Relaxed structures: P6/mmm TiB2(10-12) on P-4m2 InGaSb2(112) [zincblende (110)]

3 cells of TiB2(10-12) on 1 of InGaSb2(112), with [10-1-1] along [1-10]; the film is strained by +2.2% and −1.3% in the plane and +0.0% along its normal. The learned potential PET-MAD placed the film on the substrate, for up to three pairs of terminations. DFT then relaxed up to 6 Å on each side of the interface, with the rest of the substrate held and the rest of the film rigid, and the same atoms of each slab alone.

The interface (48 B, 10 Ga, 10 In, 20 Sb and 24 Ti atoms), relaxed in r2SCAN+rVV10:
112
Lattice="6.2857 0 0 0 8.9621 0 0 0 46.08" pbc="T T F"
Sb 1.496 8.559 7.029
Sb 1.278 4.318 7.179
In 2.678 1.993 7.871
Ga 2.702 6.405 7.935
In 0.081 8.692 9.504
Ga 0.04 4.2 9.552
Sb 4.767 6.367 9.558
Sb 4.758 2.045 9.714
Ga 3.143 1.987 11.843
Sb 1.571 4.149 11.766
In 3.143 6.468 11.843
Sb 1.571 8.787 11.921
Sb 4.714 1.944 14.006
In 0 4.263 14.084
Ga 0 8.745 14.084
Sb 4.714 6.583 14.161
Sb 1.571 8.702 16.247
In 3.143 2.059 16.324
Ga 3.143 6.54 16.324
Sb 1.571 4.378 16.401
Sb 4.714 6.498 18.487
Sb 4.714 2.174 18.642
Ga 0 4.336 18.564
In 0 8.817 18.564
Sb 1.571 4.294 20.727
Ga 3.143 2.132 20.804
In 3.143 6.613 20.804
Sb 1.571 8.932 20.882
Sb 4.951 6.683 22.875
Ga 6.195 0.071 22.961
In 0.05 4.222 23.093
Sb 4.515 2.109 23.18
Ga 3.049 6.708 24.629
Sb 1.67 8.926 24.948
Sb 1.746 4.536 25.346
In 3.324 2.105 25.943
Sb 4.606 6.796 26.787
In 0.405 8.549 27.399
Sb 6.184 2.455 27.645
Ga 0.359 5.213 27.578
Ti 3.719 2.4 28.901
Ti 3.734 5.392 28.929
Ti 3.724 8.405 28.9
B 1.497 2.422 29.329
B 1.512 5.412 29.333
B 1.52 8.39 29.369
B 2.209 0.933 29.717
B 2.216 3.906 29.702
B 2.218 6.897 29.726
Ti 6.126 0.928 30.208
Ti 6.125 3.907 30.202
Ti 6.148 6.9 30.224
B 3.748 0.93 30.647
B 3.749 3.902 30.647
B 3.756 6.898 30.64
B 4.51 2.417 31.097
B 4.521 5.404 31.082
B 4.521 8.392 31.072
Ti 2.112 2.42 31.576
Ti 2.114 5.406 31.564
Ti 2.116 8.392 31.571
B 6.021 2.419 32.02
B 6.021 5.406 32.023
B 6.021 8.392 32.023
B 0.498 0.925 32.474
B 0.497 3.912 32.474
B 0.5 6.9 32.474
Ti 4.4 0.922 32.925
Ti 4.399 3.914 32.926
Ti 4.402 6.9 32.925
B 2.013 0.925 33.394
B 2.013 3.912 33.393
B 2.016 6.899 33.392
B 2.776 2.418 33.846
B 2.776 5.405 33.846
B 2.777 8.394 33.845
Ti 0.394 2.419 34.309
Ti 0.394 5.406 34.309
Ti 0.394 8.393 34.309
B 4.287 2.418 34.759
B 4.287 5.405 34.759
B 4.287 8.393 34.759
B 5.051 0.925 35.213
B 5.051 3.912 35.213
B 5.051 6.899 35.213
Ti 2.665 0.924 35.681
Ti 2.665 3.912 35.681
Ti 2.665 6.899 35.681
B 0.288 0.924 36.129
B 0.288 3.912 36.129
B 0.288 6.899 36.129
B 1.064 2.418 36.585
B 1.064 5.406 36.585
B 1.064 8.393 36.585
Ti 4.904 2.417 37.012
Ti 4.904 5.404 37.012
Ti 4.904 8.392 37.012
B 2.58 2.418 37.574
B 2.58 5.406 37.574
B 2.58 8.393 37.574
B 3.347 0.924 38.002
B 3.347 3.911 38.002
B 3.347 6.899 38.002
Ti 0.888 0.923 38.409
Ti 0.888 3.911 38.409
Ti 0.888 6.898 38.409
B 4.936 0.924 38.807
B 4.936 3.912 38.807
B 4.936 6.899 38.807
B 5.72 2.417 39.104
B 5.72 5.405 39.104
B 5.72 8.392 39.104

The strained slab of P6/mmm TiB2(10-12) alone (48 B and 24 Ti atoms), relaxed in r2SCAN+rVV10:
72
Lattice="6.2857 0 0 0 8.9621 0 0 0 24" pbc="T T F"
Ti 3.765 2.433 6.917
Ti 3.765 5.421 6.917
Ti 3.765 8.408 6.917
B 1.467 2.433 7.351
B 1.467 5.421 7.351
B 1.467 8.408 7.351
B 2.185 0.94 7.625
B 2.185 3.927 7.625
B 2.185 6.914 7.625
Ti 6.153 0.94 8.179
Ti 6.153 3.927 8.179
Ti 6.153 6.914 8.179
B 3.751 0.94 8.616
B 3.751 3.927 8.616
B 3.751 6.914 8.616
B 4.523 2.433 9.061
B 4.523 5.421 9.061
B 4.523 8.408 9.061
Ti 2.14 2.433 9.57
Ti 2.14 5.421 9.57
Ti 2.14 8.408 9.57
B 6.038 2.433 9.997
B 6.038 5.421 9.997
B 6.038 8.408 9.997
B 0.512 0.94 10.457
B 0.512 3.927 10.457
B 0.512 6.914 10.457
Ti 4.408 0.94 10.907
Ti 4.408 3.927 10.907
Ti 4.408 6.914 10.907
B 2.017 0.94 11.384
B 2.017 3.927 11.384
B 2.017 6.914 11.384
B 2.78 2.433 11.829
B 2.78 5.42 11.829
B 2.78 8.408 11.829
Ti 0.397 2.433 12.296
Ti 0.397 5.421 12.296
Ti 0.397 8.408 12.296
B 4.29 2.433 12.746
B 4.29 5.42 12.746
B 4.29 8.408 12.746
B 5.055 0.94 13.2
B 5.055 3.927 13.2
B 5.055 6.914 13.2
Ti 2.669 0.939 13.668
Ti 2.669 3.927 13.668
Ti 2.669 6.914 13.668
B 0.291 0.939 14.116
B 0.291 3.926 14.116
B 0.291 6.914 14.116
B 1.067 2.433 14.572
B 1.067 5.42 14.572
B 1.067 8.408 14.572
Ti 4.908 2.432 14.999
Ti 4.908 5.419 14.999
Ti 4.908 8.406 14.999
B 2.583 2.433 15.561
B 2.583 5.42 15.561
B 2.583 8.408 15.561
B 3.35 0.939 15.989
B 3.35 3.926 15.989
B 3.35 6.913 15.989
Ti 0.891 0.938 16.396
Ti 0.891 3.926 16.396
Ti 0.891 6.913 16.396
B 4.94 0.939 16.794
B 4.94 3.926 16.794
B 4.94 6.914 16.794
B 5.723 2.432 17.091
B 5.723 5.419 17.091
B 5.723 8.407 17.091

The interface (48 B, 10 Ga, 10 In, 20 Sb and 24 Ti atoms), relaxed in r2SCAN+rVV10:
112
Lattice="6.2857 0 0 0 8.9621 0 0 0 46.08" pbc="T T F"
Sb 1.496 8.559 6.968
Sb 1.278 4.318 7.118
In 2.678 1.993 7.81
Ga 2.702 6.405 7.874
In 0.081 8.692 9.443
Ga 0.04 4.2 9.492
Sb 4.767 6.367 9.497
Sb 4.758 2.045 9.653
Sb 1.571 4.149 11.705
Ga 3.143 1.987 11.783
In 3.143 6.468 11.783
Sb 1.571 8.787 11.86
Sb 4.714 1.944 13.945
In 0 4.263 14.023
Ga 0 8.745 14.023
Sb 4.714 6.583 14.1
Sb 1.571 8.702 16.186
In 3.143 2.059 16.263
Sb 1.571 4.378 16.34
Ga 3.143 6.54 16.263
Sb 4.714 6.498 18.426
Ga 0 4.336 18.503
In 0 8.817 18.503
Sb 4.714 2.174 18.581
Ga 3.143 2.132 20.744
Sb 1.571 4.294 20.666
In 3.143 6.613 20.744
Sb 1.571 8.932 20.821
Sb 4.712 2.041 22.885
In 6.228 4.391 22.957
Sb 4.738 6.756 23.025
Ga 0.053 8.887 23.019
Ga 3.144 6.657 25.144
In 3.082 2.167 25.155
Sb 1.594 4.524 25.211
Sb 1.512 8.794 25.294
Sb 4.816 6.401 27.237
Sb 4.914 2.598 27.268
Ga 0.528 4.53 27.648
In 0.436 0.003 27.974
B 3.017 2.976 28.79
B 3.009 6.02 28.793
B 2.99 0.019 28.922
B 2.263 4.497 29.072
B 2.251 1.494 29.2
B 2.247 7.505 29.205
Ti 4.595 4.499 29.593
Ti 4.558 1.45 29.7
Ti 4.552 7.547 29.692
B 0.693 4.499 30
B 0.721 1.521 30.1
B 0.716 7.478 30.092
B 6.234 3.006 30.514
B 6.232 5.993 30.51
B 6.238 0.02 30.567
Ti 2.312 3.007 30.987
Ti 2.313 5.991 30.986
Ti 2.305 0.019 31.088
B 4.723 3.008 31.446
B 4.722 5.991 31.445
B 4.719 0.018 31.5
B 3.944 1.519 31.931
B 3.947 4.5 31.887
B 3.943 7.48 31.93
Ti 0.043 1.527 32.379
Ti 0.036 4.5 32.365
Ti 0.042 7.472 32.377
B 2.426 4.5 32.821
B 2.427 1.52 32.852
B 2.427 7.479 32.851
B 1.665 0.019 33.302
B 1.665 3.01 33.29
B 1.665 5.99 33.29
Ti 4.044 3.012 33.745
Ti 4.044 5.988 33.744
Ti 4.041 0.018 33.753
B 0.155 0.019 34.215
B 0.155 3.006 34.215
B 0.155 5.993 34.215
B 5.68 1.512 34.661
B 5.68 4.5 34.661
B 5.68 7.487 34.661
Ti 1.778 1.513 35.126
Ti 1.778 4.5 35.126
Ti 1.778 7.488 35.126
B 4.166 1.512 35.589
B 4.166 4.5 35.589
B 4.166 7.487 35.589
B 3.397 0.019 36.029
B 3.397 3.006 36.029
B 3.397 5.994 36.029
Ti 5.792 0.019 36.462
Ti 5.792 3.006 36.462
Ti 5.792 5.993 36.462
B 1.885 0.018 36.971
B 1.885 3.006 36.971
B 1.885 5.993 36.971
B 1.112 1.512 37.419
B 1.112 4.5 37.419
B 1.112 7.487 37.419
Ti 3.544 1.512 37.865
Ti 3.544 4.499 37.865
Ti 3.544 7.486 37.865
B 5.851 1.513 38.437
B 5.851 4.5 38.437
B 5.851 7.487 38.437
B 5.107 0.018 38.692
B 5.107 3.006 38.692
B 5.107 5.993 38.692
Ti 1.18 0.02 39.144
Ti 1.18 3.007 39.144
Ti 1.18 5.995 39.144

The strained slab of P6/mmm TiB2(10-12) alone (48 B and 24 Ti atoms), relaxed in r2SCAN+rVV10:
72
Lattice="6.2857 0 0 0 8.9621 0 0 0 24" pbc="T T F"
B 3.072 0.025 6.91
B 3.072 3.012 6.91
B 3.072 6 6.91
B 2.309 1.519 7.219
B 2.309 4.506 7.219
B 2.309 7.493 7.219
Ti 4.548 1.518 7.587
Ti 4.548 4.506 7.587
Ti 4.548 7.493 7.587
B 0.705 1.518 8.008
B 0.705 4.506 8.008
B 0.705 7.493 8.008
B 6.219 0.025 8.425
B 6.219 3.012 8.425
B 6.219 5.999 8.425
Ti 2.273 0.025 8.985
Ti 2.273 3.012 8.985
Ti 2.273 6 8.985
B 4.71 0.025 9.402
B 4.71 3.012 9.402
B 4.71 6 9.402
B 3.937 1.519 9.867
B 3.937 4.506 9.867
B 3.937 7.493 9.867
Ti 0.029 1.518 10.313
Ti 0.029 4.506 10.313
Ti 0.029 7.493 10.313
B 2.415 1.519 10.789
B 2.415 4.506 10.789
B 2.415 7.493 10.789
B 1.65 0.025 11.239
B 1.65 3.012 11.239
B 1.65 6 11.239
Ti 4.042 0.025 11.696
Ti 4.042 3.012 11.696
Ti 4.042 6 11.696
B 0.142 0.025 12.162
B 0.142 3.012 12.162
B 0.142 5.999 12.162
B 5.667 1.518 12.608
B 5.667 4.506 12.608
B 5.667 7.493 12.608
Ti 1.764 1.519 13.073
Ti 1.764 4.506 13.073
Ti 1.764 7.494 13.073
B 4.152 1.518 13.536
B 4.152 4.506 13.536
B 4.152 7.493 13.536
B 3.384 0.025 13.976
B 3.384 3.012 13.976
B 3.384 6 13.976
Ti 5.778 0.025 14.409
Ti 5.778 3.012 14.409
Ti 5.778 5.999 14.409
B 1.872 0.024 14.919
B 1.872 3.012 14.919
B 1.872 5.999 14.919
B 1.098 1.518 15.366
B 1.098 4.506 15.366
B 1.098 7.493 15.366
Ti 3.53 1.518 15.812
Ti 3.53 4.505 15.812
Ti 3.53 7.492 15.812
B 5.838 1.519 16.384
B 5.838 4.506 16.384
B 5.838 7.493 16.384
B 5.094 0.024 16.639
B 5.094 3.012 16.639
B 5.094 5.999 16.639
Ti 1.167 0.026 17.092
Ti 1.167 3.013 17.092
Ti 1.167 6 17.092
